Relaxed structures: Im-3m Li(100) on P-6m2 TaN(10-10)

9 cells of Li(100) on 13 of TaN(10-10), with [010] along [2-429]; the film is strained by +1.4% and −0.3% in the plane and −0.7% along its normal. The learned potential PET-MAD placed the film on the substrate, for up to three pairs of terminations. DFT then relaxed up to 6 Å on each side of the interface, with the rest of the substrate held and the rest of the film rigid, and the same atoms of each slab alone.

The interface (Li63N65Ta65), relaxed in r2SCAN+rVV10:
193
Lattice="-8.6423 -5.861 0 5.7615 -8.7915 0 0 0 36" pbc="T T F"
Ta -2.88 -11.72 6.506
Ta 0.001 -11.72 6.506
Ta -5.761 -8.79 6.506
Ta -2.88 -8.79 6.506
Ta 0.001 -8.79 6.506
Ta 2.881 -8.79 6.506
Ta -8.642 -5.859 6.506
Ta -5.761 -5.859 6.506
Ta -2.88 -5.859 6.506
Ta 0.001 -5.859 6.506
Ta 2.881 -5.859 6.506
Ta -2.88 -2.929 6.506
Ta 0.001 -2.929 6.506
N -1.442 -13.186 7.341
N -4.322 -10.255 7.341
N -1.442 -10.255 7.341
N 1.439 -10.255 7.341
N -7.203 -7.325 7.341
N -4.323 -7.325 7.341
N -1.442 -7.325 7.341
N 1.439 -7.325 7.341
N 4.32 -7.325 7.341
N -4.322 -4.394 7.341
N -1.442 -4.394 7.341
N 1.439 -4.394 7.341
N -1.442 -1.464 7.341
Ta -2.879 -13.187 9.024
Ta -5.76 -10.257 9.024
Ta -2.879 -10.257 9.024
Ta 0.002 -10.256 9.024
Ta 2.883 -10.256 9.024
Ta -5.76 -7.326 9.024
Ta -2.879 -7.326 9.024
Ta 0.002 -7.326 9.024
Ta 2.883 -7.326 9.024
Ta -5.76 -4.395 9.024
Ta -2.879 -4.396 9.024
Ta 0.002 -4.395 9.024
Ta 0.002 -1.465 9.024
N -4.324 -11.723 9.875
N -1.443 -11.723 9.875
N -4.324 -8.793 9.875
N -1.443 -8.793 9.875
N 1.438 -8.793 9.875
N 4.319 -8.793 9.875
N -7.205 -5.862 9.875
N -4.324 -5.862 9.875
N -1.443 -5.862 9.875
N 1.438 -5.862 9.875
N -4.324 -2.932 9.875
N -1.443 -2.932 9.875
N 1.438 -2.932 9.875
Ta -2.881 -11.722 11.558
Ta 0 -11.722 11.558
Ta -5.761 -8.791 11.558
Ta -2.881 -8.791 11.558
Ta 0 -8.791 11.558
Ta 2.881 -8.791 11.558
Ta -5.761 -5.861 11.558
Ta -2.881 -5.861 11.558
Ta 0 -5.861 11.558
Ta 2.881 -5.861 11.558
Ta -2.881 -2.93 11.558
Ta 0 -2.93 11.558
Ta 0 0 11.558
N -1.44 -13.187 12.404
N -4.321 -10.257 12.404
N -1.44 -10.257 12.404
N 1.44 -10.257 12.404
N -7.202 -7.326 12.404
N -4.321 -7.326 12.404
N -1.44 -7.326 12.404
N 1.44 -7.326 12.404
N 4.321 -7.326 12.404
N -4.321 -4.396 12.404
N -1.44 -4.396 12.404
N 1.44 -4.396 12.404
N -1.44 -1.465 12.404
Ta -2.881 -13.189 14.108
Ta -2.881 -10.261 14.101
Ta 0 -10.26 14.108
Ta 2.881 -10.257 14.107
Ta -5.761 -7.322 14.103
Ta -2.881 -7.327 14.096
Ta 0 -7.332 14.102
Ta 2.881 -7.331 14.103
Ta -5.762 -4.394 14.108
Ta -2.88 -4.393 14.101
Ta 0.001 -4.395 14.099
Ta 2.88 -4.397 14.099
Ta 0.001 -1.462 14.103
N -4.324 -11.724 14.947
N -4.323 -8.792 14.941
N -1.44 -8.796 14.946
N -4.32 -5.858 14.946
N -1.438 -5.862 14.938
N 1.439 -5.862 14.945
N -1.437 -2.93 14.947
N 1.443 -2.931 14.946
N -1.441 -11.725 14.957
N 1.439 -8.798 14.958
N 4.321 -8.792 14.955
N -7.2 -5.857 14.958
N -4.321 -2.929 14.957
Ta -5.754 -8.776 16.64
Ta -2.891 -8.805 16.638
Ta -0.005 -5.879 16.637
Ta 2.873 -5.87 16.645
Ta -2.871 -5.85 16.635
Ta 0.008 -2.926 16.646
Ta -2.879 -14.649 16.67
Ta -2.889 -11.723 16.663
Ta 0.001 -11.724 16.672
Ta -0.01 -8.797 16.669
Ta 2.88 -8.799 16.67
Ta -5.75 -5.859 16.671
Ta -2.873 -2.933 16.66
N -1.455 -10.263 17.344
N -7.183 -7.319 17.339
N 1.423 -7.338 17.337
N 4.315 -7.322 17.345
N -4.303 -4.392 17.346
N -1.434 -1.473 17.343
N -1.44 -13.184 17.389
N -4.366 -10.259 17.368
N 1.442 -10.264 17.389
N -4.281 -7.32 17.358
N -1.475 -7.334 17.355
N -1.4 -4.398 17.362
N 1.438 -4.399 17.414
Li -5.769 -10.184 19.034
Li -2.839 -7.325 19.003
Li -0.149 -4.494 19.047
Li -1.481 -10.192 19.247
Li -7.169 -7.336 19.247
Li 1.384 -7.342 19.246
Li 4.31 -7.041 19.248
Li -1.423 -1.728 19.245
Li -4.242 -4.465 19.256
Li -1.428 -13.21 19.414
Li 1.432 -10.249 19.418
Li -4.955 -6.963 21.028
Li -3.626 -9.745 21.054
Li -0.799 -7.76 21.073
Li -2.208 -5.033 21.189
Li 4.262 -8.793 21.382
Li 2.332 -5.887 21.461
Li 0.485 -2.985 21.457
Li -0.893 -10.495 22.281
Li -4.945 -4.244 22.29
Li 1.669 -8.577 22.42
Li -7.493 -6.152 22.36
Li -3.608 -12.199 22.524
Li -2.209 -2.509 22.506
Li -5.762 -9.258 22.844
Li -2.904 -7.42 22.841
Li -0.035 -5.478 22.894
Li -1.469 -12.749 24.394
Li 1.411 -10.795 24.394
Li -3.39 -9.818 24.394
Li 4.292 -8.841 24.394
Li -0.509 -7.864 24.394
Li -5.31 -6.888 24.394
Li 2.372 -5.911 24.394
Li -2.429 -4.934 24.394
Li 0.451 -2.98 24.394
Li -3.872 -12.257 26.067
Li -0.991 -10.304 26.067
Li -5.793 -9.327 26.067
Li 1.889 -8.35 26.067
Li -2.912 -7.373 26.067
Li -7.713 -6.396 26.067
Li -0.031 -5.419 26.067
Li -4.832 -4.443 26.067
Li -1.952 -2.489 26.067
Li -1.472 -12.74 27.726
Li 1.409 -10.787 27.726
Li -3.393 -9.81 27.726
Li 4.289 -8.833 27.726
Li -0.512 -7.856 27.726
Li -5.313 -6.879 27.726
Li 2.369 -5.902 27.726
Li -2.432 -4.926 27.726
Li 0.448 -2.972 27.726
Li -3.877 -12.25 29.561
Li -0.996 -10.297 29.561
Li -5.797 -9.32 29.561
Li 1.885 -8.343 29.561
Li -2.916 -7.366 29.561
Li -7.718 -6.389 29.561
Li -0.036 -5.412 29.561
Li -4.837 -4.436 29.561
Li -1.956 -2.482 29.561

The strained slab of Im-3m Li(100) alone (Li63), relaxed in r2SCAN+rVV10:
63
Lattice="-8.6423 -5.861 0 5.7615 -8.7915 0 0 0 24" pbc="T T F"
Li -3.88 -12.317 6.72
Li -1.002 -10.363 6.71
Li -5.799 -9.387 6.705
Li 1.88 -8.411 6.71
Li -2.921 -7.434 6.699
Li -7.718 -6.456 6.708
Li -0.043 -5.48 6.698
Li -4.838 -4.503 6.701
Li -1.959 -2.551 6.703
Li -1.47 -12.809 8.588
Li 1.403 -10.857 8.584
Li -3.4 -9.868 8.588
Li 4.283 -8.907 8.585
Li -0.523 -7.918 8.584
Li -5.314 -6.944 8.584
Li 2.352 -5.965 8.585
Li -2.439 -4.996 8.582
Li 0.442 -3.043 8.582
Li -3.88 -12.321 10.336
Li -0.997 -10.365 10.342
Li -5.8 -9.388 10.344
Li 1.883 -8.414 10.34
Li -2.917 -7.434 10.349
Li -7.718 -6.462 10.341
Li -0.04 -5.481 10.347
Li -4.835 -4.506 10.347
Li -1.957 -2.556 10.344
Li -1.477 -12.81 11.996
Li 1.404 -10.857 11.996
Li -3.397 -9.88 11.996
Li 4.285 -8.903 11.996
Li -0.516 -7.926 11.996
Li -5.318 -6.949 11.996
Li 2.364 -5.972 11.996
Li -2.437 -4.996 11.996
Li 0.444 -3.042 11.996
Li -3.88 -12.319 13.669
Li -0.999 -10.365 13.669
Li -5.8 -9.388 13.669
Li 1.882 -8.412 13.669
Li -2.919 -7.435 13.669
Li -7.72 -6.458 13.669
Li -0.039 -5.481 13.669
Li -4.84 -4.504 13.669
Li -1.959 -2.551 13.669
Li -1.48 -12.802 15.328
Li 1.401 -10.848 15.328
Li -3.4 -9.871 15.328
Li 4.282 -8.894 15.328
Li -0.519 -7.918 15.328
Li -5.321 -6.941 15.328
Li 2.361 -5.964 15.328
Li -2.44 -4.987 15.328
Li 0.441 -3.033 15.328
Li -3.884 -12.312 17.163
Li -1.003 -10.358 17.163
Li -5.804 -9.382 17.163
Li 1.878 -8.405 17.163
Li -2.924 -7.428 17.163
Li -7.725 -6.451 17.163
Li -0.043 -5.474 17.163
Li -4.844 -4.497 17.163
Li -1.963 -2.544 17.163
